Relaxed structures: GaSb/In0.625Al0.375As0.9375Sb0.0625 on GaSb(001)

Each layer is strained to the substrate's lattice, and an alloy is one quasirandom cell.

Bulk In0.625Al0.375As0.9375Sb0.0625, strained in its (001) plane (6 Al, 15 As, 10 In and 1 Sb atoms), relaxed in r2SCAN+rVV10:
32
Lattice="8.6394 0 0 0 8.6394 0 0 0 11.562" pbc="T T T"
In 0.054 8.611 0.598
Al 4.261 8.617 0.587
Al 4.34 4.354 0.666
In 8.605 4.358 0.661
As 2.262 0.004 2.031
As 2.254 4.316 2.019
As 6.374 4.427 2.128
Sb 6.391 8.543 2.148
In 2.196 2.167 3.563
In 6.456 2.255 3.639
Al 6.455 6.374 3.643
In 2.195 6.47 3.55
As 4.416 6.456 5.023
As 8.553 6.453 4.972
As 0.022 2.174 5.089
As 4.305 2.171 5.142
In 4.342 4.353 6.596
In 8.615 4.352 6.586
In 4.357 8.597 6.567
In 8.597 8.599 6.554
As 2.166 4.436 8.046
As 2.165 8.527 8.035
As 6.468 0 8.156
As 6.468 4.321 8.162
In 2.196 2.173 9.415
Al 2.187 6.471 9.417
Al 6.448 6.481 9.444
Al 6.446 2.161 9.454
As 0.011 6.468 10.637
As 8.546 2.177 10.745
As 4.303 6.468 10.806
As 4.414 2.178 10.912

A superlattice of the two layers (9 Al, 22 As, 24 Ga, 15 In and 26 Sb atoms), relaxed in r2SCAN:
96
Lattice="8.6394 0 0 0 8.6394 0 0 0 35.6905" pbc="T T T"
Ga 8.628 8.622 0.71
Ga 0.014 4.328 0.756
Ga 4.313 4.327 0.821
Ga 4.339 8.62 0.774
Sb 2.147 4.333 2.309
Sb 6.499 4.313 2.296
Sb 2.148 8.615 2.252
Sb 6.499 8.635 2.285
Ga 2.155 2.141 3.781
Ga 6.494 2.153 3.81
Ga 2.153 6.489 3.82
Ga 6.494 6.476 3.808
Sb 0.011 2.152 5.331
Sb 4.317 2.152 5.316
Sb 0.001 6.483 5.343
Sb 4.325 6.483 5.328
Ga 4.318 4.316 6.847
Ga 0.002 0.001 6.859
Ga 4.32 0.001 6.854
Ga 0.004 4.315 6.852
Sb 6.483 0.001 8.375
Sb 2.158 4.319 8.379
Sb 6.483 4.317 8.374
Sb 2.158 8.638 8.381
Ga 2.152 2.159 9.905
Ga 6.487 2.156 9.898
Ga 2.153 6.48 9.907
Ga 6.487 6.483 9.899
Sb 4.323 2.156 11.406
Sb 8.635 2.156 11.441
Sb 4.322 6.485 11.411
Sb 8.636 6.485 11.446
Ga 4.316 0.004 12.937
Ga 4.328 4.318 12.914
Ga 0.001 0.004 12.989
Ga 8.627 4.318 12.968
Sb 2.185 4.312 14.438
Sb 2.185 0.012 14.495
Sb 6.45 0.006 14.487
Sb 6.449 4.322 14.481
Ga 2.203 2.194 16.01
Ga 6.427 2.166 16.017
Ga 2.202 6.452 15.969
Ga 6.428 6.484 16.01
Sb 8.637 2.192 17.445
Sb 0.013 6.465 17.412
Sb 4.312 2.194 17.625
Sb 4.293 6.461 17.591
In 0.082 8.634 19.113
Al 4.22 8.634 19.124
Al 4.327 4.344 19.228
In 8.613 4.346 19.198
As 2.25 0.005 20.597
As 2.246 4.318 20.583
Sb 6.393 8.555 20.64
As 6.379 4.415 20.663
In 2.193 2.17 22.126
In 2.191 6.471 22.109
In 6.456 2.243 22.18
Al 6.457 6.385 22.156
As 8.54 6.458 23.506
As 0.015 2.172 23.635
As 4.427 6.46 23.553
As 4.31 2.17 23.686
In 4.348 4.358 25.13
In 8.608 4.356 25.121
In 4.36 8.595 25.106
In 8.593 8.597 25.094
As 2.165 4.437 26.573
As 2.165 8.526 26.567
As 6.469 -0.001 26.694
As 6.469 4.321 26.7
In 2.196 2.172 27.947
Al 2.187 6.47 27.945
Al 6.448 2.161 27.987
Al 6.451 6.481 27.975
As 0.011 6.469 29.162
As 8.544 2.175 29.279
As 4.306 6.469 29.325
As 4.418 2.177 29.439
Al 4.343 4.358 30.744
In 8.604 4.362 30.747
In 0.049 8.606 30.692
Al 4.264 8.612 30.668
As 2.261 4.319 32.086
As 2.268 8.637 32.102
As 6.369 4.439 32.212
Sb 6.383 8.528 32.244
In 2.21 2.167 33.618
In 2.207 6.466 33.621
In 6.45 2.258 33.701
Al 6.447 6.367 33.755
As 0.028 2.178 35.131
As 8.578 6.447 35.064
As 4.307 2.175 35.223
As 4.394 6.448 35.154
